Relaxed structures from a DFT study of interstitial H near the interface of amorphous HfO2 on amorphous SiO2

They can include metastable forms and reference structures, such as a clean host or a free molecule. Learned potentials proposed many of the starting structures, and made any amorphous part.

A periodic cell (HHf40O150Si35, charge +1), relaxed in r2SCAN:
226
Lattice="11 0 0 0 11 0 0 0 24.3671" pbc="T T T"
Hf 8.056 7.437 0.033
O 7.054 3.767 0.143
Si 7.968 2.397 0.2
Hf 3.312 10.757 0.225
O 1.218 3.264 0.545
O 0.782 8.739 0.537
O 6.984 1.296 0.938
Hf 4.328 7.594 0.912
O 9.292 2.826 1.085
Hf 10.645 4.612 1.086
O 6.246 8.015 1.211
O 1.637 0.254 1.29
O 8.767 5.846 1.287
O 9.013 8.713 1.388
Hf 10.804 10.396 1.367
Hf 7.234 10.087 1.48
O 3.971 0.886 1.878
O 3.436 9.267 1.885
O 8.985 0.154 1.957
Hf 2.219 2.101 2.064
O 0.626 5.878 2.276
O 4.12 3.361 2.516
O 3.435 6.692 2.496
Hf 5.625 1.952 2.7
Hf 7.86 4.974 2.849
O 0.142 1.393 2.906
O 5.816 10.796 2.934
O 7.358 3.011 3
O 0.161 9.098 2.986
Hf 9.212 1.875 3.106
O 9.73 4.173 3.185
Hf 1.614 7.62 3.234
O 7.528 9.131 3.297
O 1.47 3.47 3.397
Hf 9.305 8.233 3.389
Hf 3.699 10.449 3.502
O 5.977 5.356 3.624
Hf 3.965 5.058 3.688
O 2.541 1.02 3.932
O 8.23 6.516 4.151
Hf 0.305 4.988 4.303
O 8.161 0.574 4.353
O 10.864 7.09 4.42
O 2.725 8.755 4.473
O 5.34 1.705 4.639
O 2.136 5.963 4.604
Hf 6.648 10.106 4.841
Hf 1.088 1.955 4.973
O 9.978 2.297 5.15
O 4.655 10.184 5.227
O 3.759 3.841 5.318
O 9.219 9.023 5.296
O 6.122 8.181 5.411
Hf 6.568 6.242 5.546
O 4.5 6.254 5.531
O 0.256 0.135 5.67
O 1.123 3.863 5.834
O 7.511 4.311 5.976
O 10.041 5.316 5.973
Hf 9.172 0.316 6.076
Hf 4.111 8.351 6.133
Hf 4.371 2.152 6.326
Hf 9.847 7.332 6.277
H 6.845 3.705 6.401
O 2.351 1.631 6.636
Hf 2.675 5.136 6.586
O 7.274 10.653 6.69
Hf 9.397 3.535 6.755
O 8.01 6.846 7.002
O 8.384 1.841 7.15
O 0.488 8.057 7.132
Hf 0.836 10.103 7.25
O 3.096 7.003 7.391
O 2.78 9.719 7.354
O 4.866 0.562 7.546
O 5.879 2.897 7.509
O 9.787 10.284 7.751
O 3.382 3.675 7.941
O 5.071 8.706 7.893
O 1.201 5.496 8.032
O 10.976 3.075 8.073
O 5.779 5.769 8.12
Hf 6.753 0.99 8.228
Hf 1.833 2.252 8.562
O 8.834 4.245 8.598
O 0.836 0.498 8.692
Hf 1.673 7.409 8.805
Hf 7.763 6.035 8.874
Hf 4.037 10.312 8.957
Hf 5.086 4.028 9.234
O 9.778 6.54 9.223
Hf 10.819 4.692 9.364
Hf 4.915 7.344 9.36
O 3.308 1.25 9.506
O 8.431 1.15 9.631
O 0.442 8.948 9.572
O 6.106 10.437 9.571
O 3.188 8.465 9.657
Hf 10.06 10.83 9.729
O 6.957 7.581 9.808
O 3.748 5.784 9.915
O 5.96 2.212 9.989
O 6.848 4.641 10.179
O 1.388 3.529 10.306
O 1.036 6.25 10.512
Hf 7.978 2.955 10.561
O 9.056 9.285 10.645
Hf 10.4 7.71 10.895
O 3.997 3.636 11.013
O 9.846 3.715 10.967
Hf 7.053 9.344 11
O 10.825 0.902 11.148
O 5.13 8.314 11.289
O 3.905 10.565 11.251
Hf 4.188 1.657 11.393
Hf 2.596 5.051 11.482
Hf 0.268 2.598 11.943
O 9.002 6.64 11.903
O 7.346 10.899 12.137
Si 4.191 9.291 12.208
O 2.376 1.878 12.342
O 7.832 2.452 12.419
O 0.356 7.957 12.568
O 5.428 1.554 12.891
Si 7 1.193 13.032
O 1.066 4.34 12.988
O 3.509 5.908 13.001
O 7.28 8.208 12.979
O 2.944 8.676 13.022
Si 8.415 7.053 13.329
O 5.236 9.738 13.398
O 0.343 1.887 13.808
Si 1.88 1.428 13.86
O 2.047 10.861 14.008
Si 0.072 7.645 14.12
O 7.728 5.853 14.157
Si 6.185 8.672 14.153
O 9.681 4.165 14.256
O 9.467 7.806 14.313
Si 0.271 4.591 14.435
Si 4.345 6.043 14.375
O 5.382 7.31 14.413
Si 2.339 9.345 14.388
O 7.445 0.919 14.559
O 5.088 4.613 14.598
O 0.46 6.175 14.627
O 2.821 2.202 14.894
O 0.987 8.678 14.948
Si 8.426 4.753 15.134
O 7.064 9.391 15.303
O 3.433 9.291 15.573
O 7.245 3.801 15.737
O 3.486 6.296 15.744
Si 7.669 10.869 15.746
O 0.729 3.917 15.828
Si 5.628 3.917 15.968
O 4.966 2.466 16.284
O 9.213 10.938 16.259
Si 3.414 2.022 16.388
O 9.151 5.449 16.397
O 3.108 0.526 16.882
O 0.311 1.467 16.863
O 6.824 0.304 17.043
Si 3.377 9.957 17.045
Si 0.911 2.976 17.128
O 5.102 4.845 17.211
Si 4.224 6.223 17.196
O 2.515 2.939 17.379
O 5.334 7.38 17.437
Si 10.01 0.69 17.464
O 4.771 9.856 17.773
Si 8.954 5.743 17.964
O 2.365 9.107 17.972
O 7.644 6.591 18.196
Si 6.182 10.407 18.201
O 9.155 1.842 18.256
O 3.115 6.508 18.343
O 0.177 3.501 18.483
O 10.225 6.581 18.48
Si 6.464 7.56 18.582
O 7.041 9.076 18.551
O 10.368 10.604 18.617
O 8.732 4.378 18.791
Si 2.61 7.904 19.039
Si 9.704 3.136 19.08
O 5.991 0.316 19.501
O 1.225 7.635 19.758
Si 10.686 7.251 19.864
O 5.926 7.153 20.062
Si 9.883 10.213 20.116
O 3.652 8.393 20.197
O 9.86 8.602 20.229
O 8.416 10.79 20.471
Si 7.018 0.559 20.698
O 9.687 2.896 20.701
O 7.21 2.147 20.809
O 10.508 6.162 21.063
Si 4.739 7.575 21.079
O 10.908 10.884 21.185
Si 8.366 2.891 21.646
O 3.977 6.288 21.704
O 6.303 0.033 22.043
O 7.837 4.362 22.05
O 5.409 8.532 22.234
Si 0.435 0.341 22.63
O 1.005 1.877 22.578
Si 10.714 6.575 22.614
O 1.076 7.508 22.601
O 5.222 4.221 22.696
O 2.617 4.113 22.763
Si 3.895 5.149 22.868
Si 6.12 9.772 22.997
O 1.741 10.296 22.957
O 8.511 2.075 23.063
O 9.472 7.457 23.093
Si 6.698 4.667 23.169
Si 1.994 2.801 23.486
O 6.75 6.21 23.547
Si 1.6 8.688 23.537
O 10.841 5.329 23.652
O 7.507 9.389 23.755
O 10.456 0.064 23.859
O 3.194 8.623 23.86
O 3.106 1.788 24.099
O 3.924 5.919 24.286
O 5.275 10.273 24.311

A periodic cell (HHf40O150Si35, charge +2, net moment 1 μB), relaxed in r2SCAN:
226
Lattice="11 0 0 0 11 0 0 0 24.3671" pbc="T T T"
O 7.035 3.711 0.117
Hf 8.028 7.401 0.065
Si 7.981 2.374 0.183
Hf 3.288 10.739 0.228
O 0.783 8.676 0.512
O 1.198 3.272 0.608
O 7.018 1.262 0.946
Hf 4.327 7.58 0.9
O 9.301 2.808 1.081
Hf 10.591 4.619 1.077
O 6.237 8.023 1.237
O 1.596 0.234 1.307
Hf 10.79 10.305 1.295
O 8.727 5.818 1.367
O 9.022 8.7 1.399
Hf 7.25 10.085 1.481
O 3.953 0.868 1.893
O 3.404 9.245 1.881
O 9.038 0.137 1.974
Hf 2.212 2.073 2.087
O 0.623 5.843 2.299
O 4.125 3.35 2.522
O 3.429 6.686 2.495
Hf 5.637 1.949 2.691
O 5.816 10.81 2.938
O 0.201 1.497 2.965
O 7.371 2.998 2.991
Hf 7.877 4.971 2.993
O 0.185 9.092 2.98
Hf 9.243 1.87 3.098
O 9.768 4.136 3.208
Hf 1.641 7.63 3.242
O 7.545 9.162 3.315
Hf 9.318 8.262 3.414
Hf 3.707 10.424 3.493
O 1.586 3.484 3.569
O 5.961 5.397 3.647
Hf 3.957 5.049 3.672
O 2.548 0.977 3.944
O 8.263 6.58 4.21
Hf 0.315 5.011 4.283
O 8.189 0.587 4.367
O 10.883 7.098 4.427
O 2.745 8.755 4.486
O 2.155 5.97 4.628
O 5.415 1.771 4.66
Hf 6.657 10.147 4.845
Hf 1.089 1.849 5.009
O 10.02 2.275 5.192
O 4.664 10.222 5.23
O 9.247 9.027 5.338
O 3.84 3.897 5.352
O 6.141 8.211 5.426
H 6.976 3.54 5.451
O 7.61 4.272 5.536
O 4.484 6.323 5.559
Hf 6.545 6.291 5.581
O 0.277 0.07 5.712
O 1.247 3.854 5.819
O 10.133 5.273 5.982
Hf 9.189 0.284 6.1
Hf 4.123 8.417 6.162
Hf 9.876 7.306 6.276
Hf 4.419 2.181 6.357
O 2.396 1.638 6.638
Hf 2.813 5.224 6.617
Hf 9.306 3.529 6.72
O 7.279 10.657 6.697
O 8.041 6.734 6.989
O 0.514 8.036 7.134
O 8.386 1.824 7.156
Hf 0.824 10.076 7.341
O 2.78 9.736 7.383
O 3.201 7.045 7.482
O 4.883 0.57 7.553
O 5.907 2.9 7.556
O 9.774 10.287 7.795
O 0.052 3.157 7.87
O 3.421 3.698 7.94
O 5.103 8.762 7.907
O 1.266 5.524 7.984
O 5.814 5.775 8.093
Hf 6.758 1.005 8.251
O 8.843 4.247 8.548
Hf 1.873 2.259 8.561
O 0.804 0.559 8.715
Hf 1.705 7.419 8.83
Hf 7.78 6.049 8.917
Hf 4.065 10.331 8.988
Hf 5.116 4.027 9.243
O 9.81 6.548 9.172
Hf 10.849 4.703 9.289
Hf 4.92 7.363 9.344
O 3.331 1.27 9.508
O 0.464 8.967 9.549
O 8.448 1.185 9.647
O 6.125 10.469 9.599
O 3.204 8.495 9.682
O 6.967 7.62 9.778
Hf 10.042 10.866 9.773
O 3.771 5.799 9.921
O 5.979 2.228 10.027
O 1.381 3.525 10.246
O 6.874 4.662 10.19
O 1.042 6.24 10.474
Hf 7.984 2.966 10.601
O 9.068 9.292 10.656
O 9.868 3.73 10.9
Hf 10.402 7.712 10.874
O 3.999 3.644 11.01
Hf 7.061 9.357 11.028
O 10.819 0.904 11.2
O 5.143 8.323 11.274
O 3.925 10.583 11.258
Hf 4.201 1.67 11.42
Hf 2.617 5.064 11.492
O 8.979 6.643 11.839
Hf 0.277 2.624 11.937
O 7.382 10.919 12.146
Si 4.202 9.295 12.204
O 2.375 1.902 12.333
O 7.862 2.467 12.453
O 0.373 7.904 12.535
O 5.452 1.568 12.901
O 1.083 4.362 12.967
O 3.529 5.92 12.998
O 7.284 8.202 12.967
O 2.946 8.687 13.003
Si 7.023 1.201 13.057
Si 8.413 7.031 13.287
O 5.26 9.733 13.385
O 0.352 1.931 13.805
Si 1.88 1.441 13.855
O 2.023 10.87 13.967
O 7.732 5.824 14.103
Si 0.083 7.625 14.098
O 9.702 4.175 14.238
Si 6.202 8.669 14.159
O 9.475 7.774 14.263
Si 0.292 4.591 14.434
Si 4.36 6.042 14.383
O 5.399 7.31 14.422
Si 2.326 9.36 14.364
O 7.45 0.92 14.583
O 5.096 4.608 14.591
O 0.491 6.173 14.63
O 2.842 2.188 14.886
O 0.97 8.691 14.908
Si 8.435 4.752 15.112
O 7.091 9.389 15.296
O 3.419 9.303 15.544
O 7.259 3.797 15.718
O 3.495 6.29 15.744
O 0.749 3.916 15.822
Si 7.708 10.859 15.756
Si 5.642 3.904 15.958
O 9.264 10.933 16.224
O 4.989 2.447 16.268
Si 3.435 2.01 16.384
O 9.148 5.47 16.368
O 3.111 0.52 16.887
O 0.348 1.465 16.85
Si 3.392 9.95 17.027
O 6.906 0.278 17.084
Si 0.939 2.975 17.126
O 5.109 4.826 17.202
Si 4.22 6.198 17.204
Si 10.045 0.683 17.443
O 2.544 2.945 17.367
O 5.315 7.361 17.472
O 4.816 9.853 17.69
Si 8.955 5.74 17.943
O 2.403 9.086 17.963
O 9.188 1.832 18.237
O 7.629 6.559 18.19
Si 6.205 10.38 18.207
O 3.099 6.471 18.344
O 0.204 3.495 18.481
O 10.216 6.592 18.463
Si 6.457 7.525 18.607
O 7.033 9.04 18.59
O 10.39 10.59 18.594
O 8.754 4.365 18.756
Si 2.616 7.879 19.031
Si 9.725 3.128 19.062
O 5.979 0.279 19.509
O 1.225 7.627 19.748
Si 10.682 7.252 19.85
O 5.93 7.104 20.089
Si 9.898 10.216 20.093
O 3.664 8.365 20.189
O 9.871 8.608 20.23
O 8.433 10.797 20.448
Si 7.023 0.54 20.69
O 9.686 2.893 20.685
O 7.204 2.129 20.808
O 10.476 6.165 21.051
Si 4.737 7.549 21.087
O 10.931 10.898 21.155
Si 8.367 2.878 21.63
O 3.953 6.28 21.726
O 6.333 0.007 22.048
O 7.826 4.345 22.044
O 5.406 8.508 22.247
Si 0.427 0.331 22.612
O 0.981 1.873 22.627
Si 10.683 6.569 22.6
O 1.054 7.493 22.573
O 5.201 4.205 22.691
O 2.592 4.107 22.804
Si 3.88 5.134 22.88
Si 6.113 9.755 23.001
O 1.736 10.285 22.962
O 8.536 2.062 23.051
O 9.446 7.437 23.122
Si 6.683 4.632 23.163
Si 1.963 2.805 23.534
Si 1.601 8.659 23.507
O 10.81 5.322 23.647
O 6.742 6.171 23.576
O 10.429 0.008 23.818
O 3.19 8.604 23.849
O 7.491 9.365 23.786
O 3.067 1.791 24.166
O 3.925 5.899 24.303
O 5.249 10.272 24.301

A periodic cell (HHf40O150Si35, charge +2, net moment 1 μB), relaxed in r2SCAN:
226
Lattice="11 0 0 0 11 0 0 0 24.3671" pbc="T T T"
Hf 8.054 7.431 0.019
Si 7.983 2.387 0.196
O 7.056 3.75 0.159
Hf 3.279 10.735 0.246
O 0.761 8.687 0.481
O 1.208 3.268 0.603
O 7.006 1.276 0.941
Hf 4.329 7.588 0.922
O 9.301 2.823 1.09
Hf 10.627 4.636 1.074
O 6.246 8.021 1.227
O 1.584 0.238 1.314
O 8.774 5.828 1.27
Hf 10.78 10.301 1.291
O 9.029 8.698 1.388
Hf 7.248 10.074 1.484
O 3.943 0.862 1.906
O 3.398 9.247 1.911
O 9.027 0.142 1.968
Hf 2.202 2.077 2.099
O 0.626 5.862 2.316
O 4.114 3.343 2.51
O 3.432 6.681 2.515
Hf 5.63 1.941 2.658
Hf 7.855 4.957 2.831
O 5.821 10.777 2.928
O 0.183 1.497 2.978
O 7.366 2.989 3.002
O 0.192 9.072 2.97
Hf 9.222 1.872 3.107
O 9.74 4.172 3.196
Hf 1.652 7.627 3.276
O 7.561 9.137 3.304
Hf 9.329 8.229 3.41
Hf 3.716 10.439 3.521
O 1.554 3.491 3.551
O 5.968 5.367 3.575
Hf 3.966 5.038 3.677
O 2.535 0.987 3.967
O 8.251 6.51 4.112
Hf 0.299 5.014 4.306
O 8.186 0.567 4.374
O 10.887 7.1 4.457
O 2.765 8.754 4.514
O 5.337 1.691 4.594
O 2.156 5.957 4.654
Hf 6.668 10.104 4.84
Hf 1.044 1.883 4.992
O 9.969 2.321 5.175
O 3.811 3.848 5.344
O 9.235 8.999 5.324
O 4.673 10.231 5.266
O 6.133 8.193 5.412
Hf 6.607 6.209 5.512
O 4.523 6.257 5.547
O 0.246 0.094 5.685
O 1.235 3.846 5.858
O 7.448 4.348 5.894
O 10.132 5.297 6.009
Hf 9.178 0.301 6.111
Hf 4.171 8.384 6.158
Hf 4.348 2.094 6.258
Hf 9.889 7.329 6.323
O 2.369 1.6 6.624
Hf 9.143 3.593 6.644
Hf 2.829 5.206 6.622
O 7.275 10.639 6.704
H 6.506 3.508 6.808
O 8.031 6.819 6.99
O 0.549 8.071 7.135
O 8.401 1.808 7.201
Hf 0.846 10.115 7.303
O 5.935 2.944 7.428
O 2.793 9.749 7.402
O 3.236 7.035 7.485
O 4.887 0.647 7.605
O 0.068 3.178 7.838
O 9.789 10.261 7.78
O 5.111 8.781 7.916
O 3.445 3.668 7.955
O 1.291 5.542 7.985
O 5.788 5.771 8.152
Hf 6.79 0.938 8.27
Hf 1.863 2.273 8.548
O 8.836 4.236 8.555
O 0.79 0.57 8.695
Hf 1.714 7.44 8.815
Hf 7.777 6.055 8.886
Hf 4.052 10.336 8.999
O 9.818 6.554 9.135
Hf 10.846 4.696 9.245
Hf 5.074 4.09 9.315
Hf 4.93 7.375 9.348
O 3.29 1.255 9.531
O 0.466 8.972 9.572
O 6.136 10.454 9.606
O 8.443 1.149 9.668
O 3.209 8.496 9.692
O 6.976 7.615 9.783
Hf 10.064 10.835 9.766
O 5.959 2.254 9.937
O 3.788 5.799 9.955
O 1.378 3.527 10.238
O 6.875 4.668 10.203
O 1.048 6.247 10.463
Hf 7.991 2.971 10.566
O 9.075 9.273 10.661
O 9.87 3.727 10.88
Hf 10.412 7.691 10.872
Hf 7.077 9.34 11.042
O 3.986 3.655 11.056
O 10.829 0.892 11.189
O 5.15 8.318 11.286
O 3.935 10.578 11.259
Hf 4.168 1.668 11.42
Hf 2.586 5.083 11.515
O 8.981 6.634 11.839
Hf 0.266 2.618 11.917
Si 4.209 9.292 12.209
O 7.394 10.905 12.155
O 2.36 1.885 12.339
O 7.862 2.462 12.417
O 0.379 7.88 12.539
O 5.459 1.564 12.865
Si 7.029 1.201 13.039
O 1.073 4.357 12.962
O 3.506 5.939 13.014
O 7.286 8.196 12.973
O 2.943 8.701 13.003
Si 8.414 7.022 13.287
O 5.263 9.736 13.391
O 0.33 1.945 13.798
Si 1.851 1.437 13.862
O 1.974 10.865 13.98
O 7.725 5.821 14.103
Si 0.084 7.608 14.101
O 9.689 4.167 14.237
Si 6.205 8.673 14.164
O 9.477 7.762 14.264
Si 0.279 4.574 14.434
Si 4.351 6.054 14.393
O 5.396 7.316 14.432
Si 2.315 9.36 14.366
O 7.445 0.935 14.572
O 5.082 4.616 14.592
O 0.485 6.154 14.634
O 2.823 2.178 14.889
O 0.974 8.667 14.915
Si 8.425 4.748 15.112
O 7.096 9.4 15.295
O 3.416 9.319 15.539
O 7.247 3.795 15.716
Si 7.707 10.876 15.747
O 0.736 3.904 15.824
O 3.49 6.301 15.757
Si 5.631 3.908 15.957
O 9.262 10.949 16.218
O 4.976 2.451 16.26
Si 3.424 2.013 16.385
O 9.139 5.463 16.37
O 3.106 0.526 16.899
O 0.346 1.462 16.864
Si 3.396 9.957 17.025
O 6.909 0.294 17.078
Si 0.933 2.975 17.134
O 5.105 4.829 17.204
Si 4.218 6.201 17.215
Si 10.037 0.686 17.449
O 2.538 2.952 17.368
O 5.311 7.365 17.483
O 4.827 9.861 17.673
Si 8.95 5.742 17.943
O 2.416 9.088 17.963
O 9.182 1.837 18.244
O 7.627 6.565 18.19
Si 6.211 10.391 18.199
O 3.098 6.469 18.355
O 0.199 3.499 18.488
O 10.213 6.595 18.458
Si 6.46 7.535 18.609
O 7.039 9.05 18.583
O 10.369 10.587 18.598
O 8.75 4.371 18.764
Si 2.619 7.882 19.034
Si 9.72 3.133 19.07
O 5.982 0.288 19.503
O 1.218 7.648 19.736
Si 10.681 7.256 19.843
O 5.94 7.121 20.096
Si 9.887 10.214 20.101
O 3.662 8.362 20.199
O 9.86 8.604 20.233
O 8.424 10.797 20.467
Si 7.015 0.546 20.694
O 9.681 2.897 20.693
O 7.2 2.136 20.812
O 10.5 6.158 21.039
Si 4.742 7.553 21.094
O 10.928 10.895 21.156
Si 8.361 2.883 21.637
O 3.974 6.274 21.734
O 6.308 0.021 22.046
O 7.829 4.35 22.059
O 5.401 8.518 22.253
Si 0.435 0.336 22.609
O 0.994 1.876 22.618
Si 10.72 6.568 22.586
O 1.087 7.496 22.551
O 5.214 4.203 22.725
O 2.609 4.105 22.811
Si 3.892 5.136 22.896
Si 6.102 9.77 23.003
O 1.745 10.291 22.955
O 8.52 2.072 23.061
O 9.479 7.442 23.091
Si 6.694 4.65 23.181
Si 1.978 2.799 23.532
Si 1.607 8.666 23.496
O 10.862 5.332 23.641
O 6.747 6.193 23.567
O 10.436 0.025 23.817
O 7.492 9.386 23.771
O 3.189 8.611 23.871
O 3.076 1.781 24.164
O 3.93 5.91 24.314
O 5.246 10.275 24.313

A periodic cell (HHf40O150Si35, charge +1), relaxed in r2SCAN:
226
Lattice="11 0 0 0 11 0 0 0 24.3671" pbc="T T T"
O 7.033 3.719 0.092
Hf 8.033 7.393 0.091
Si 7.976 2.385 0.184
Hf 3.322 10.759 0.214
O 1.207 3.271 0.551
O 0.812 8.73 0.578
O 7.005 1.279 0.94
Hf 4.327 7.584 0.9
O 9.296 2.812 1.076
Hf 10.615 4.601 1.107
O 6.238 8.013 1.217
O 1.656 0.254 1.294
O 8.715 5.836 1.413
O 9.015 8.713 1.396
Hf 10.822 10.407 1.378
Hf 7.242 10.09 1.474
O 3.989 0.894 1.865
O 3.45 9.27 1.866
O 8.999 0.144 1.968
Hf 2.239 2.11 2.052
O 0.633 5.87 2.27
O 4.143 3.374 2.519
O 3.434 6.694 2.487
Hf 5.643 1.961 2.7
O 0.159 1.394 2.894
O 5.817 10.813 2.943
O 7.369 3.021 2.99
O 0.166 9.125 3.001
Hf 9.226 1.874 3.094
Hf 7.894 4.989 3.06
O 9.777 4.138 3.205
Hf 1.605 7.631 3.206
O 7.513 9.136 3.296
O 1.508 3.469 3.405
Hf 9.302 8.265 3.391
Hf 3.706 10.446 3.482
Hf 3.968 5.069 3.688
O 5.973 5.401 3.686
O 2.57 1.028 3.924
O 8.155 0.589 4.346
Hf 0.34 4.99 4.298
O 8.269 6.604 4.27
O 10.875 7.1 4.394
O 2.726 8.758 4.453
O 2.147 5.971 4.6
O 5.398 1.762 4.66
Hf 6.65 10.114 4.842
Hf 1.113 1.949 4.968
O 10.005 2.267 5.147
O 4.656 10.195 5.215
O 3.774 3.861 5.324
O 9.225 9.07 5.298
O 6.116 8.18 5.427
H 7.028 3.547 5.583
O 7.653 4.291 5.585
O 4.464 6.279 5.562
Hf 6.521 6.262 5.647
O 0.277 0.129 5.669
O 1.131 3.856 5.837
O 10.083 5.321 5.974
Hf 9.184 0.323 6.059
Hf 4.083 8.374 6.13
Hf 9.827 7.328 6.23
Hf 4.391 2.175 6.338
O 2.368 1.639 6.636
Hf 2.682 5.151 6.588
Hf 9.453 3.528 6.74
O 7.281 10.666 6.688
O 8.027 6.802 7.025
O 8.378 1.869 7.115
O 0.456 8.05 7.128
O 2.773 9.72 7.346
Hf 0.824 10.095 7.252
O 3.091 7.017 7.409
O 4.872 0.56 7.534
O 5.878 2.899 7.535
O 9.786 10.317 7.755
O 3.385 3.689 7.939
O 5.068 8.719 7.885
O 1.201 5.5 8.033
O 10.985 3.066 8.073
O 5.813 5.776 8.062
Hf 6.76 1.008 8.213
O 8.839 4.265 8.54
Hf 1.845 2.248 8.557
O 0.854 0.493 8.697
Hf 1.659 7.416 8.805
Hf 7.781 6.041 8.911
Hf 4.043 10.321 8.951
Hf 5.101 4.018 9.218
O 9.782 6.534 9.262
Hf 4.909 7.354 9.345
Hf 10.825 4.696 9.359
O 3.326 1.262 9.501
O 8.435 1.161 9.619
O 0.432 8.956 9.571
O 6.106 10.449 9.57
O 3.184 8.472 9.653
Hf 10.065 10.834 9.731
O 6.946 7.597 9.801
O 3.776 5.78 9.906
O 5.968 2.214 10.007
O 6.857 4.644 10.17
O 1.39 3.536 10.302
O 1.049 6.26 10.513
Hf 7.971 2.942 10.572
O 9.053 9.292 10.649
O 9.839 3.719 10.948
Hf 10.4 7.719 10.908
O 4.001 3.635 11.003
Hf 7.047 9.355 10.998
O 10.819 0.916 11.147
O 3.902 10.571 11.249
O 5.124 8.319 11.279
Hf 4.192 1.661 11.397
Hf 2.609 5.055 11.472
Hf 0.269 2.612 11.939
O 8.998 6.648 11.909
O 7.345 10.907 12.14
Si 4.185 9.294 12.202
O 2.374 1.884 12.338
O 7.834 2.454 12.431
O 0.356 7.961 12.579
O 5.427 1.56 12.9
Si 6.997 1.195 13.043
O 1.065 4.351 12.982
O 3.514 5.907 12.998
O 7.276 8.214 12.98
O 2.939 8.678 13.018
Si 8.41 7.06 13.335
O 5.232 9.74 13.392
O 0.342 1.898 13.802
Si 1.875 1.429 13.854
O 2.028 10.86 13.994
Si 0.069 7.647 14.13
O 7.727 5.858 14.162
Si 6.179 8.676 14.153
O 9.68 4.171 14.254
O 9.463 7.812 14.32
Si 0.272 4.594 14.432
Si 4.345 6.042 14.375
O 5.378 7.313 14.413
Si 2.332 9.348 14.383
O 7.442 0.919 14.569
O 5.09 4.613 14.598
O 0.458 6.178 14.633
O 2.824 2.189 14.891
O 0.985 8.68 14.955
Si 8.428 4.757 15.136
O 7.057 9.393 15.304
O 3.429 9.3 15.564
O 7.247 3.803 15.738
O 3.486 6.292 15.744
O 0.733 3.915 15.821
Si 7.673 10.865 15.752
Si 5.63 3.913 15.966
O 4.971 2.459 16.276
O 9.222 10.928 16.252
Si 3.418 2.016 16.385
O 9.156 5.451 16.398
O 3.108 0.524 16.892
O 0.319 1.463 16.851
Si 3.377 9.953 17.042
O 6.843 0.297 17.061
Si 0.916 2.973 17.12
O 5.097 4.834 17.211
Si 4.222 6.214 17.198
O 2.52 2.941 17.371
O 5.335 7.366 17.441
Si 10.021 0.682 17.456
O 4.782 9.846 17.747
Si 8.959 5.737 17.968
O 2.369 9.1 17.97
O 9.163 1.833 18.244
O 7.648 6.583 18.201
Si 6.184 10.394 18.206
O 3.111 6.501 18.343
O 0.181 3.495 18.475
O 10.231 6.569 18.493
Si 6.463 7.545 18.589
O 7.037 9.062 18.562
O 10.387 10.601 18.611
O 8.734 4.366 18.783
Si 2.611 7.898 19.04
Si 9.708 3.126 19.071
O 5.979 0.295 19.509
O 1.231 7.625 19.77
Si 10.689 7.245 19.876
O 5.923 7.132 20.066
Si 9.893 10.211 20.108
O 3.661 8.394 20.188
O 9.868 8.601 20.227
O 8.423 10.787 20.445
Si 7.023 0.544 20.692
O 9.692 2.884 20.69
O 7.213 2.132 20.803
O 10.492 6.169 21.083
Si 4.736 7.57 21.078
O 10.909 10.882 21.186
Si 8.371 2.878 21.636
O 3.953 6.294 21.7
O 6.332 0.011 22.046
O 7.832 4.349 22.026
O 5.412 8.52 22.234
Si 0.43 0.334 22.634
O 0.995 1.871 22.587
Si 10.677 6.578 22.638
O 1.044 7.507 22.631
O 5.208 4.224 22.66
O 2.599 4.116 22.759
Si 3.883 5.147 22.856
O 8.534 2.061 23.05
Si 6.133 9.753 22.999
O 1.736 10.289 22.968
Si 6.688 4.645 23.146
O 9.436 7.452 23.126
Si 1.978 2.807 23.49
O 6.752 6.181 23.553
Si 1.598 8.681 23.555
O 10.787 5.326 23.674
O 3.197 8.616 23.848
O 7.507 9.36 23.774
O 10.456 0.047 23.865
O 3.097 1.801 24.107
O 3.921 5.908 24.277
O 5.28 10.273 24.302
